Relaxed structures: Cmcm ZrGe2(010) on P6222 CrSi2(10-10)

6 cells of ZrGe2(010) on 3 of CrSi2(10-10), with [100] along [1-21-3]; the film is strained by +0.9% and −4.8% in the plane and +1.8% along its normal. The learned potential PET-MAD placed the film on the substrate, for up to three pairs of terminations. DFT then relaxed up to 6 Å on each side of the interface, with the rest of the substrate held and the rest of the film rigid, and the same atoms of each slab alone.

The interface (54 Cr, 48 Ge, 108 Si and 24 Zr atoms), relaxed in r2SCAN+rVV10:
234
Lattice="4.3608 6.3101 0 -8.7215 6.3101 0 0 0 50.4" pbc="T T F"
Cr -7.612 6.338 6.575
Cr -3.251 6.338 6.575
Cr 1.11 6.338 6.575
Si -2.215 2.088 6.982
Si -6.576 8.398 6.982
Si -2.215 8.398 6.982
Si -3.469 4.188 7.481
Si 0.892 4.188 7.481
Si -5.408 6.318 7.521
Si -1.047 6.318 7.521
Si 3.314 6.318 7.521
Si -3.469 10.498 7.481
Cr -0.023 2.137 8.337
Cr -4.383 8.447 8.337
Cr -0.023 8.447 8.337
Si -7.596 6.266 8.88
Si -3.236 6.266 8.88
Si 1.125 6.266 8.88
Si -5.481 4.228 8.955
Si -1.12 4.228 8.955
Si -5.481 10.538 8.955
Si -2.189 2.101 9.495
Si -6.55 8.411 9.495
Si -2.189 8.411 9.495
Cr -3.273 4.21 10.228
Cr 1.088 4.21 10.228
Cr -5.445 6.309 10.21
Cr -1.084 6.309 10.21
Cr 3.277 6.309 10.21
Cr -3.273 10.52 10.228
Si -0.005 2.105 10.805
Si -4.366 8.415 10.805
Si -0.005 8.415 10.805
Si -7.638 6.316 11.428
Si -3.277 6.316 11.428
Si 1.084 6.316 11.428
Si -5.443 4.206 11.451
Si -1.082 4.206 11.451
Si -5.443 10.516 11.451
Cr -2.18 2.103 12.079
Cr -6.541 8.414 12.079
Cr -2.18 8.414 12.079
Si -3.274 4.207 12.706
Si 1.087 4.207 12.706
Si -5.448 6.31 12.706
Si -1.087 6.31 12.706
Si 3.274 6.31 12.706
Si -3.274 10.517 12.706
Si 0 2.103 13.334
Si -4.361 8.414 13.334
Si 0 8.414 13.334
Cr -5.451 4.207 13.967
Cr -1.09 4.207 13.967
Cr -7.631 6.31 13.967
Cr -3.271 6.31 13.967
Cr 1.09 6.31 13.967
Cr -5.451 10.517 13.967
Si -2.18 2.103 14.6
Si -6.541 8.414 14.6
Si -2.18 8.414 14.6
Si -3.267 4.207 15.228
Si 1.093 4.207 15.228
Si -5.454 6.31 15.228
Si -1.093 6.31 15.228
Si 3.267 6.31 15.228
Si -3.267 10.517 15.228
Cr 0 2.103 15.855
Cr -4.361 8.414 15.855
Cr 0 8.414 15.855
Si -5.454 4.207 16.483
Si -1.093 4.207 16.483
Si -7.628 6.31 16.483
Si -3.267 6.31 16.483
Si 1.093 6.31 16.483
Si -5.454 10.517 16.483
Si -2.18 2.103 17.11
Si -6.541 8.414 17.11
Si -2.18 8.414 17.11
Cr -3.271 4.207 17.744
Cr 1.09 4.207 17.744
Cr -5.451 6.31 17.744
Cr -1.09 6.31 17.744
Cr 3.271 6.31 17.744
Cr -3.271 10.517 17.744
Si 0 2.103 18.377
Si -4.361 8.414 18.377
Si 0 8.414 18.377
Si -5.448 4.207 19.004
Si -1.087 4.207 19.004
Si -7.635 6.31 19.004
Si -3.274 6.31 19.004
Si 1.087 6.31 19.004
Si -5.448 10.517 19.004
Cr -2.18 2.103 19.632
Cr -6.541 8.414 19.632
Cr -2.18 8.414 19.632
Si -3.274 4.207 20.259
Si 1.087 4.207 20.259
Si -5.448 6.31 20.259
Si -1.087 6.31 20.259
Si 3.274 6.31 20.259
Si -3.274 10.517 20.259
Si 0 2.103 20.887
Si -4.361 8.414 20.887
Si 0 8.414 20.887
Cr -5.451 4.207 21.52
Cr -1.09 4.207 21.52
Cr -7.631 6.31 21.52
Cr -3.271 6.31 21.52
Cr 1.09 6.31 21.52
Cr -5.451 10.517 21.52
Si -2.18 2.103 22.153
Si -6.541 8.414 22.153
Si -2.18 8.414 22.153
Si -3.267 4.207 22.781
Si 1.093 4.207 22.781
Si -5.454 6.31 22.781
Si -1.093 6.31 22.781
Si 3.267 6.31 22.781
Si -3.267 10.517 22.781
Cr 0.001 2.108 23.397
Cr -4.36 8.419 23.407
Cr 0.001 8.417 23.398
Si -5.451 4.201 24.036
Si -1.095 4.204 24.036
Si -7.63 6.313 24.035
Si -3.266 6.313 24.048
Si 1.094 6.311 24.037
Si -5.452 10.516 24.044
Si -2.172 2.099 24.667
Si -6.549 8.414 24.674
Si -2.182 8.415 24.672
Cr -3.272 4.201 25.275
Cr 1.09 4.212 25.299
Cr -5.46 6.299 25.273
Cr -1.085 6.318 25.276
Cr 3.279 6.308 25.29
Cr -3.264 10.521 25.308
Si -4.357 8.393 25.926
Si -0.001 8.427 25.939
Si 0.001 2.107 25.953
Si -7.644 6.318 26.537
Si 1.083 6.323 26.537
Si -5.455 4.218 26.573
Si -1.077 4.21 26.556
Si -3.338 6.272 26.617
Si -5.442 10.497 26.591
Cr -6.593 8.395 27.122
Cr -2.153 2.088 27.157
Cr -2.186 8.394 27.189
Si -3.286 4.077 27.83
Si -1.038 6.324 27.774
Si 3.223 6.279 27.861
Si 1.118 4.289 27.976
Si -5.572 6.295 27.956
Si -3.268 10.557 27.99
Si -4.503 8.453 28.354
Si -0.035 2.2 28.475
Si 0.137 8.28 28.491
Cr -5.426 4.096 28.961
Cr -1.166 4.29 28.989
Cr -5.441 10.565 29.028
Zr -3.25 6.153 29.423
Ge -2.384 8.603 29.878
Ge -0.37 6.473 30.542
Zr 2.758 7.256 30.465
Ge -7.659 7.604 30.691
Zr 0.891 3.99 30.753
Zr -2.852 11.28 30.766
Zr -5.069 8.264 30.994
Zr 0.129 9.217 31.049
Ge -1.716 3.682 31.386
Ge -5.36 10.945 31.459
Ge -4.683 5.539 31.576
Ge -0.178 2.309 32.886
Ge 1.747 5.735 32.866
Ge -3.755 9.68 32.932
Ge -0.979 7.58 32.962
Ge -6.227 6.675 33.106
Ge -3.14 4.509 33.247
Zr -0.611 5.003 33.923
Zr 1.607 8.208 33.913
Zr -6.392 9.361 33.891
Zr -1.343 10.3 33.92
Zr -4.343 12.308 33.899
Zr -3.549 7.115 33.956
Ge -1.712 3.452 36.097
Ge 0.831 3.976 36.136
Ge -4.619 5.556 36.097
Ge -2.076 6.08 36.136
Ge 0.469 6.607 36.097
Ge 3.011 7.131 36.136
Ge -7.526 7.659 36.097
Ge -4.983 8.183 36.136
Ge -2.438 8.711 36.097
Ge 0.104 9.235 36.136
Ge -5.346 10.814 36.097
Ge -2.803 11.338 36.136
Zr -0.261 2.399 38.318
Zr -3.168 4.502 38.318
Zr 1.919 5.554 38.318
Zr -6.075 6.606 38.318
Zr -0.988 7.657 38.318
Zr -3.895 9.761 38.318
Ge -0.625 5.028 39.084
Ge -3.532 7.131 39.084
Ge 1.556 8.183 39.084
Ge -6.439 9.234 39.084
Ge -1.352 10.286 39.084
Ge -4.259 12.389 39.084
Ge 0.83 3.974 40.922
Ge -2.077 6.077 40.922
Ge 3.011 7.129 40.922
Ge -4.984 8.181 40.922
Ge 0.104 9.232 40.922
Ge -2.804 11.336 40.922
Zr -1.713 3.448 41.495
Zr -4.62 5.552 41.495
Zr 0.468 6.603 41.495
Zr -7.527 7.655 41.495
Zr -2.439 8.707 41.495
Zr -5.347 10.81 41.495
Ge -0.617 5.031 43.768
Ge -3.524 7.134 43.768
Ge 1.563 8.186 43.768
Ge -6.431 9.237 43.768
Ge -1.344 10.289 43.768
Ge -4.251 12.393 43.768
Ge -0.256 2.404 43.862
Ge -3.163 4.507 43.862
Ge 1.924 5.559 43.862
Ge -6.071 6.611 43.862
Ge -0.983 7.663 43.862
Ge -3.89 9.766 43.862

The strained slab of Cmcm ZrGe2(010) alone (48 Ge and 24 Zr atoms), relaxed in r2SCAN+rVV10:
72
Lattice="4.3608 6.3101 0 -8.7215 6.3101 0 0 0 25.92" pbc="T T F"
Ge -1.717 3.495 6.363
Ge -4.624 5.598 6.362
Ge 0.464 6.65 6.364
Ge -7.531 7.701 6.361
Ge -2.444 8.753 6.363
Ge -5.351 10.856 6.366
Zr 0.826 4.021 6.481
Zr -2.08 6.124 6.481
Zr 3.007 7.176 6.481
Zr -4.988 8.227 6.481
Zr 0.1 9.279 6.481
Zr -2.807 11.383 6.481
Ge -0.265 2.445 8.55
Ge -3.172 4.549 8.55
Ge -6.079 6.652 8.55
Ge 1.915 5.601 8.55
Ge -0.992 7.704 8.55
Ge -3.899 9.807 8.55
Zr -0.628 5.075 9.462
Zr -3.535 7.179 9.462
Zr 1.552 8.23 9.462
Zr -6.442 9.282 9.462
Zr -1.355 10.334 9.462
Zr -4.262 12.437 9.462
Ge -1.718 3.499 11.628
Ge -4.625 5.602 11.628
Ge 0.463 6.654 11.628
Ge -7.532 7.706 11.628
Ge -2.444 8.757 11.628
Ge -5.351 10.861 11.628
Ge 0.825 4.023 11.667
Ge -2.082 6.126 11.667
Ge 3.006 7.178 11.667
Ge -4.989 8.229 11.667
Ge 0.098 9.281 11.667
Ge -2.809 11.385 11.667
Zr -0.267 2.446 13.849
Zr -3.174 4.549 13.849
Zr 1.914 5.601 13.849
Zr -6.081 6.652 13.849
Zr -0.994 7.704 13.849
Zr -3.901 9.807 13.849
Ge -0.631 5.074 14.616
Ge -3.538 7.178 14.616
Ge 1.55 8.229 14.616
Ge -6.445 9.281 14.616
Ge -1.357 10.333 14.616
Ge -4.265 12.436 14.616
Ge 0.824 4.021 16.454
Ge -2.083 6.124 16.454
Ge 3.005 7.176 16.454
Ge -4.99 8.227 16.454
Ge 0.098 9.279 16.454
Ge -2.809 11.382 16.454
Zr -1.718 3.495 17.027
Zr -4.626 5.598 17.027
Zr 0.462 6.65 17.027
Zr -7.533 7.702 17.027
Zr -2.445 8.753 17.027
Zr -5.352 10.857 17.027
Ge -0.623 5.077 19.3
Ge -3.53 7.181 19.3
Ge 1.558 8.232 19.3
Ge -6.437 9.284 19.3
Ge -1.35 10.336 19.3
Ge -4.257 12.439 19.3
Ge -0.262 2.451 19.393
Ge -3.169 4.554 19.393
Ge 1.919 5.606 19.393
Ge -6.076 6.657 19.393
Ge -0.989 7.709 19.393
Ge -3.896 9.812 19.393

The interface (54 Cr, 48 Ge, 108 Si and 24 Zr atoms), relaxed in r2SCAN+rVV10:
234
Lattice="4.3608 6.3101 0 -8.7215 6.3101 0 0 0 51.2" pbc="T T F"
Cr -7.612 6.338 6.834
Cr -3.251 6.338 6.834
Cr 1.11 6.338 6.834
Si -2.215 2.088 7.241
Si -6.576 8.398 7.241
Si -2.215 8.398 7.241
Si -3.469 4.188 7.74
Si 0.892 4.188 7.74
Si -3.469 10.498 7.74
Si -5.408 6.318 7.78
Si -1.047 6.318 7.78
Si 3.314 6.318 7.78
Cr -0.023 2.137 8.596
Cr -4.383 8.447 8.596
Cr -0.023 8.447 8.596
Si -7.596 6.266 9.139
Si -3.236 6.266 9.139
Si 1.125 6.266 9.139
Si -5.481 4.228 9.214
Si -1.12 4.228 9.214
Si -5.481 10.538 9.214
Si -2.189 2.101 9.754
Si -6.55 8.411 9.754
Si -2.189 8.411 9.754
Cr -3.273 4.21 10.487
Cr 1.088 4.21 10.487
Cr -5.445 6.309 10.469
Cr -1.084 6.309 10.469
Cr 3.277 6.309 10.469
Cr -3.273 10.52 10.487
Si -0.005 2.105 11.064
Si -4.366 8.415 11.064
Si -0.005 8.415 11.064
Si -5.443 4.206 11.71
Si -1.082 4.206 11.71
Si -7.638 6.316 11.687
Si -3.277 6.316 11.687
Si 1.084 6.316 11.687
Si -5.443 10.516 11.71
Cr -2.18 2.103 12.338
Cr -6.541 8.414 12.338
Cr -2.18 8.414 12.338
Si -3.274 4.207 12.966
Si 1.087 4.207 12.966
Si -5.448 6.31 12.966
Si -1.087 6.31 12.966
Si 3.274 6.31 12.966
Si -3.274 10.517 12.966
Si 0 2.103 13.593
Si -4.361 8.414 13.593
Si 0 8.414 13.593
Cr -5.451 4.207 14.226
Cr -1.09 4.207 14.226
Cr -7.631 6.31 14.226
Cr -3.271 6.31 14.226
Cr 1.09 6.31 14.226
Cr -5.451 10.517 14.226
Si -2.18 2.103 14.859
Si -6.541 8.414 14.859
Si -2.18 8.414 14.859
Si -3.267 4.207 15.487
Si 1.093 4.207 15.487
Si -5.454 6.31 15.487
Si -1.093 6.31 15.487
Si 3.267 6.31 15.487
Si -3.267 10.517 15.487
Cr 0 2.103 16.114
Cr -4.361 8.414 16.114
Cr 0 8.414 16.114
Si -5.454 4.207 16.742
Si -1.093 4.207 16.742
Si -7.628 6.31 16.742
Si -3.267 6.31 16.742
Si 1.093 6.31 16.742
Si -5.454 10.517 16.742
Si -2.18 2.103 17.37
Si -6.541 8.414 17.37
Si -2.18 8.414 17.37
Cr -3.271 4.207 18.003
Cr 1.09 4.207 18.003
Cr -5.451 6.31 18.003
Cr -1.09 6.31 18.003
Cr 3.271 6.31 18.003
Cr -3.271 10.517 18.003
Si 0 2.103 18.636
Si -4.361 8.414 18.636
Si 0 8.414 18.636
Si -5.448 4.207 19.263
Si -1.087 4.207 19.263
Si -7.635 6.31 19.263
Si -3.274 6.31 19.263
Si 1.087 6.31 19.263
Si -5.448 10.517 19.263
Cr -2.18 2.103 19.891
Cr -6.541 8.414 19.891
Cr -2.18 8.414 19.891
Si -3.274 4.207 20.519
Si 1.087 4.207 20.519
Si -5.448 6.31 20.519
Si -1.087 6.31 20.519
Si 3.274 6.31 20.519
Si -3.274 10.517 20.519
Si 0 2.103 21.146
Si -4.361 8.414 21.146
Si 0 8.414 21.146
Cr -5.451 4.207 21.779
Cr -1.09 4.207 21.779
Cr -7.631 6.31 21.779
Cr -3.271 6.31 21.779
Cr 1.09 6.31 21.779
Cr -5.451 10.517 21.779
Si -2.18 2.103 22.412
Si -6.541 8.414 22.412
Si -2.18 8.414 22.412
Si -3.267 4.207 23.04
Si 1.093 4.207 23.04
Si -5.454 6.31 23.04
Si -1.093 6.31 23.04
Si 3.267 6.31 23.04
Si -3.267 10.517 23.04
Cr -0.002 2.118 23.66
Cr -4.364 8.437 23.65
Cr 0.001 8.439 23.657
Si -5.447 4.199 24.32
Si -1.093 4.184 24.321
Si -7.629 6.32 24.277
Si -3.26 6.332 24.251
Si 1.093 6.323 24.281
Si -5.454 10.501 24.326
Si -6.568 8.412 24.948
Si -2.188 8.432 24.944
Si -2.196 2.095 24.958
Cr -1.083 6.331 25.448
Cr -5.448 6.329 25.479
Cr 3.263 6.309 25.487
Cr -3.235 4.204 25.57
Cr 1.084 4.184 25.582
Cr -3.261 10.528 25.569
Si -0.063 2.107 26.333
Si -4.399 8.437 26.27
Si -0.025 8.411 26.315
Si -3.213 6.323 26.692
Si -7.629 6.302 26.758
Si 1.092 6.264 26.764
Si -5.39 4.41 26.901
Si -1.075 4.469 26.907
Si -5.448 10.69 26.918
Cr -2.192 8.426 27.396
Cr -6.572 8.37 27.546
Cr -2.256 1.938 27.562
Si -3.246 4.116 28.216
Si 1.012 4.186 28.287
Si -3.242 10.501 28.305
Si -6.009 6.429 28.677
Si -0.203 2.097 28.823
Si -1.794 6.443 28.765
Si -4.288 8.332 28.786
Si 2.709 6.286 28.935
Si -0.275 8.482 28.891
Cr -1.155 4.229 29.232
Cr -5.344 4.391 29.245
Cr -5.574 10.277 29.231
Ge -6.835 8.339 30.278
Ge -3.972 6.355 30.411
Ge 1.184 7.406 30.527
Ge -4.434 11.666 30.668
Ge -1.964 9.403 30.844
Zr -3.654 3.673 31.546
Ge -1.046 4.207 31.507
Zr 1.557 4.783 31.465
Zr -0.618 1.613 31.567
Zr -1.387 6.824 31.556
Zr -4.422 8.881 31.638
Zr -6.4 5.861 31.659
Ge 2.618 6.326 33.714
Ge -0.32 8.423 33.729
Ge -3.217 10.525 33.749
Ge -2.156 2.632 33.804
Ge 0.438 3.162 33.78
Ge -5.029 4.734 33.797
Ge -2.5 5.278 33.781
Ge 0.086 5.813 33.785
Ge -7.927 6.855 33.786
Ge -5.403 7.378 33.794
Ge -2.871 7.891 33.786
Ge -5.774 10.033 33.774
Zr -1.035 4.22 35.99
Zr -3.942 6.323 35.99
Zr 1.146 7.375 35.99
Zr -6.849 8.426 35.99
Zr -1.761 9.478 35.99
Zr -4.669 11.581 35.99
Ge -0.672 1.59 36.756
Ge -3.579 3.693 36.756
Ge 1.509 4.745 36.756
Ge -6.486 5.796 36.756
Ge -1.398 6.848 36.756
Ge -4.306 8.951 36.756
Ge -2.123 2.645 38.524
Ge -5.03 4.748 38.524
Ge 0.058 5.8 38.524
Ge -7.937 6.852 38.524
Ge -2.85 7.904 38.524
Ge -5.757 10.007 38.524
Zr 0.422 3.171 39.291
Zr -2.486 5.274 39.291
Zr 2.602 6.326 39.291
Zr -5.393 7.377 39.291
Zr -0.305 8.429 39.291
Zr -3.212 10.532 39.291
Ge -0.669 1.594 41.457
Ge -3.576 3.697 41.457
Ge -1.033 4.221 41.528
Ge 1.511 4.749 41.457
Ge -6.483 5.801 41.457
Ge -3.94 6.324 41.528
Ge -1.396 6.852 41.457
Ge 1.148 7.376 41.528
Ge -6.847 8.428 41.528
Ge -4.303 8.956 41.457
Ge -1.759 9.479 41.528
Ge -4.667 11.583 41.528
Zr -2.128 2.643 43.661
Zr -5.035 4.747 43.661
Zr 0.052 5.798 43.661
Zr -7.943 6.85 43.661
Zr -2.855 7.902 43.661
Zr -5.762 10.005 43.661
Ge 0.417 3.169 44.434
Ge -2.49 5.272 44.434
Ge 2.597 6.324 44.434
Ge -5.398 7.375 44.434
Ge -0.31 8.427 44.434
Ge -3.217 10.53 44.434

The strained slab of Cmcm ZrGe2(010) alone (48 Ge and 24 Zr atoms), relaxed in r2SCAN+rVV10:
72
Lattice="4.3608 6.3101 0 -8.7215 6.3101 0 0 0 26.88" pbc="T T F"
Ge -1.024 4.242 6.743
Ge -3.934 6.347 6.742
Ge 1.154 7.399 6.745
Ge -6.84 8.45 6.75
Ge -1.751 9.501 6.746
Ge -4.659 11.604 6.745
Zr -0.663 1.612 7.43
Zr -3.568 3.718 7.43
Zr 1.519 4.77 7.431
Zr -6.477 5.819 7.431
Zr -1.39 6.871 7.43
Zr -4.295 8.976 7.431
Ge 0.429 3.192 9.61
Ge -2.478 5.295 9.609
Ge 2.609 6.346 9.61
Ge -5.386 7.398 9.61
Ge -0.298 8.45 9.611
Ge -3.205 10.553 9.61
Ge -2.115 2.665 9.651
Ge -5.023 4.769 9.651
Ge 0.066 5.821 9.651
Ge -7.93 6.872 9.651
Ge -2.842 7.924 9.651
Ge -5.749 10.027 9.651
Zr -1.025 4.243 11.839
Zr -3.933 6.346 11.839
Zr 1.155 7.398 11.839
Zr -6.84 8.45 11.839
Zr -1.752 9.501 11.839
Zr -4.659 11.605 11.839
Ge -0.662 1.613 12.605
Ge -3.57 3.716 12.605
Ge 1.518 4.768 12.605
Ge -6.477 5.82 12.605
Ge -1.389 6.871 12.605
Ge -4.296 8.975 12.605
Ge -2.114 2.668 14.373
Ge -5.021 4.772 14.373
Ge 0.067 5.823 14.373
Ge -7.928 6.875 14.373
Ge -2.84 7.927 14.373
Ge -5.748 10.03 14.373
Zr 0.431 3.194 15.14
Zr -2.476 5.297 15.14
Zr 2.611 6.349 15.14
Zr -5.383 7.401 15.14
Zr -0.296 8.452 15.14
Zr -3.203 10.556 15.14
Ge -0.66 1.617 17.306
Ge -3.567 3.72 17.306
Ge 1.521 4.772 17.306
Ge -6.474 5.824 17.306
Ge -1.387 6.876 17.306
Ge -4.294 8.979 17.306
Ge -1.023 4.244 17.377
Ge -3.931 6.348 17.377
Ge 1.157 7.399 17.377
Ge -6.838 8.451 17.377
Ge -1.75 9.503 17.377
Ge -4.657 11.606 17.377
Zr -2.119 2.666 19.51
Zr -5.026 4.77 19.51
Zr 0.062 5.821 19.51
Zr -7.933 6.873 19.51
Zr -2.846 7.925 19.51
Zr -5.753 10.028 19.51
Ge 0.426 3.192 20.283
Ge -2.481 5.295 20.283
Ge 2.607 6.347 20.283
Ge -5.388 7.399 20.283
Ge -0.301 8.45 20.283
Ge -3.208 10.554 20.283

The interface (54 Cr, 48 Ge, 108 Si and 24 Zr atoms), relaxed in r2SCAN+rVV10:
234
Lattice="4.3608 6.3101 0 -8.7215 6.3101 0 0 0 50.4" pbc="T T F"
Cr -7.612 6.338 6.664
Cr -3.251 6.338 6.664
Cr 1.11 6.338 6.664
Si -2.215 2.088 7.071
Si -6.576 8.398 7.071
Si -2.215 8.398 7.071
Si -3.469 4.188 7.57
Si 0.892 4.188 7.57
Si -5.408 6.318 7.61
Si -1.047 6.318 7.61
Si 3.314 6.318 7.61
Si -3.469 10.498 7.57
Cr -0.023 2.137 8.426
Cr -4.383 8.447 8.426
Cr -0.023 8.447 8.426
Si -5.481 4.228 9.044
Si -1.12 4.228 9.044
Si -7.596 6.266 8.969
Si -3.236 6.266 8.969
Si 1.125 6.266 8.969
Si -5.481 10.538 9.044
Si -2.189 2.101 9.584
Si -6.55 8.411 9.584
Si -2.189 8.411 9.584
Cr -3.273 4.21 10.317
Cr 1.088 4.21 10.317
Cr -5.445 6.309 10.299
Cr -1.084 6.309 10.299
Cr 3.277 6.309 10.299
Cr -3.273 10.52 10.317
Si -0.005 2.105 10.894
Si -4.366 8.415 10.894
Si -0.005 8.415 10.894
Si -5.443 4.206 11.54
Si -1.082 4.206 11.54
Si -7.638 6.316 11.518
Si -3.277 6.316 11.518
Si 1.084 6.316 11.518
Si -5.443 10.516 11.54
Cr -2.18 2.103 12.168
Cr -6.541 8.414 12.168
Cr -2.18 8.414 12.168
Si -3.274 4.207 12.796
Si 1.087 4.207 12.796
Si -5.448 6.31 12.796
Si -1.087 6.31 12.796
Si 3.274 6.31 12.796
Si -3.274 10.517 12.796
Si 0 2.103 13.423
Si -4.361 8.414 13.423
Si 0 8.414 13.423
Cr -5.451 4.207 14.056
Cr -1.09 4.207 14.056
Cr -7.631 6.31 14.056
Cr -3.271 6.31 14.056
Cr 1.09 6.31 14.056
Cr -5.451 10.517 14.056
Si -2.18 2.103 14.689
Si -6.541 8.414 14.689
Si -2.18 8.414 14.689
Si -3.267 4.207 15.317
Si 1.093 4.207 15.317
Si -5.454 6.31 15.317
Si -1.093 6.31 15.317
Si 3.267 6.31 15.317
Si -3.267 10.517 15.317
Cr 0 2.103 15.945
Cr -4.361 8.414 15.945
Cr 0 8.414 15.945
Si -5.454 4.207 16.572
Si -1.093 4.207 16.572
Si -7.628 6.31 16.572
Si -3.267 6.31 16.572
Si 1.093 6.31 16.572
Si -5.454 10.517 16.572
Si -2.18 2.103 17.2
Si -6.541 8.414 17.2
Si -2.18 8.414 17.2
Cr -3.271 4.207 17.833
Cr 1.09 4.207 17.833
Cr -5.451 6.31 17.833
Cr -1.09 6.31 17.833
Cr 3.271 6.31 17.833
Cr -3.271 10.517 17.833
Si 0 2.103 18.466
Si -4.361 8.414 18.466
Si 0 8.414 18.466
Si -5.448 4.207 19.094
Si -1.087 4.207 19.094
Si -7.635 6.31 19.094
Si -3.274 6.31 19.094
Si 1.087 6.31 19.094
Si -5.448 10.517 19.094
Cr -2.18 2.103 19.721
Cr -6.541 8.414 19.721
Cr -2.18 8.414 19.721
Si -3.274 4.207 20.349
Si 1.087 4.207 20.349
Si -5.448 6.31 20.349
Si -1.087 6.31 20.349
Si 3.274 6.31 20.349
Si -3.274 10.517 20.349
Si 0 2.103 20.976
Si -4.361 8.414 20.976
Si 0 8.414 20.976
Cr -5.451 4.207 21.609
Cr -1.09 4.207 21.609
Cr -7.631 6.31 21.609
Cr -3.271 6.31 21.609
Cr 1.09 6.31 21.609
Cr -5.451 10.517 21.609
Si -2.18 2.103 22.242
Si -6.541 8.414 22.242
Si -2.18 8.414 22.242
Si -3.267 4.207 22.87
Si 1.093 4.207 22.87
Si -5.454 6.31 22.87
Si -1.093 6.31 22.87
Si 3.267 6.31 22.87
Si -3.267 10.517 22.87
Cr 0 2.102 23.488
Cr -4.36 8.42 23.493
Cr 0 8.413 23.491
Si -5.455 4.196 24.122
Si -1.096 4.194 24.115
Si -7.63 6.306 24.132
Si -3.265 6.318 24.116
Si 1.09 6.303 24.139
Si -5.455 10.508 24.136
Si -2.192 2.089 24.759
Si -6.536 8.408 24.766
Si -2.177 8.412 24.779
Cr -5.452 6.31 25.347
Cr -3.274 4.205 25.361
Cr 1.094 4.194 25.39
Cr -1.092 6.294 25.367
Cr 3.272 6.277 25.376
Cr -3.269 10.514 25.394
Si -0.008 2.086 25.992
Si -4.358 8.406 26.061
Si -0.003 8.402 26.085
Si -5.459 4.225 26.645
Si -1.088 4.193 26.621
Si -3.285 6.282 26.62
Si -7.688 6.277 26.656
Si 1.029 6.279 26.666
Si -5.44 10.492 26.707
Cr -2.196 2.045 27.187
Cr -6.556 8.37 27.249
Cr -2.201 8.387 27.23
Si -3.28 4.11 27.939
Si -5.52 6.339 27.88
Si -1.191 6.223 28.015
Si 3.165 6.258 27.982
Si 1.064 4.176 28.08
Si -3.233 10.506 28.125
Si -0.066 2.058 28.473
Si -4.314 8.386 28.646
Si -0.136 8.423 28.69
Cr -1.214 4.062 28.973
Cr -5.378 4.384 29.027
Cr -5.503 10.49 29.159
Ge -3.385 4.229 30.701
Ge -6.337 6.14 30.793
Ge -3.804 6.935 30.773
Ge 1.202 7.885 30.826
Ge -0.531 2.244 30.898
Ge 1.715 5.26 30.897
Ge -6.679 8.926 30.871
Ge -4.485 12.125 30.874
Ge -0.814 4.903 31.099
Ge -1.32 7.399 31.078
Ge -4.227 9.547 31.137
Ge -1.724 9.877 31.113
Zr 2.765 6.864 33.108
Zr -5.266 7.862 33.14
Zr 0.579 3.678 33.198
Zr -2.35 5.795 33.23
Zr -0.157 8.914 33.236
Zr -3.075 11.066 33.271
Ge -1.973 3.161 33.91
Ge -4.887 5.246 33.898
Ge 0.223 6.312 33.925
Ge -7.795 7.37 33.914
Ge -2.723 8.401 33.92
Ge -5.616 10.525 33.889
Ge -0.525 2.108 35.691
Ge -3.433 4.212 35.691
Ge 1.655 5.263 35.691
Ge -6.34 6.315 35.691
Ge -1.252 7.367 35.691
Ge -4.159 9.47 35.691
Zr -0.888 4.737 36.458
Zr -3.795 6.84 36.458
Zr 1.292 7.892 36.458
Zr -6.702 8.944 36.458
Zr -1.615 9.995 36.458
Zr -4.522 12.099 36.458
Ge -1.978 3.158 38.64
Ge -4.885 5.262 38.64
Ge 0.202 6.313 38.64
Ge -7.792 7.365 38.64
Ge -2.705 8.417 38.64
Ge -5.612 10.52 38.64
Ge 0.565 3.682 38.679
Ge -2.342 5.786 38.679
Ge 2.745 6.837 38.679
Ge -5.25 7.889 38.679
Ge -0.162 8.941 38.679
Ge -3.069 11.044 38.679
Zr -0.529 2.105 40.831
Zr -3.436 4.208 40.831
Zr 1.651 5.26 40.831
Zr -6.343 6.312 40.831
Zr -1.256 7.363 40.831
Zr -4.163 9.467 40.831
Ge -0.892 4.734 41.674
Ge -3.799 6.838 41.674
Ge 1.288 7.89 41.674
Ge -6.706 8.941 41.674
Ge -1.619 9.993 41.674
Ge -4.526 12.096 41.674
Zr -1.982 3.156 43.692
Zr -4.889 5.259 43.692
Zr 0.199 6.311 43.692
Zr -7.796 7.363 43.692
Zr -2.708 8.415 43.692
Zr -5.616 10.518 43.692
Ge 0.563 3.68 43.778
Ge -2.345 5.783 43.778
Ge 2.743 6.835 43.778
Ge -5.252 7.886 43.778
Ge -0.164 8.938 43.778
Ge -3.071 11.041 43.778
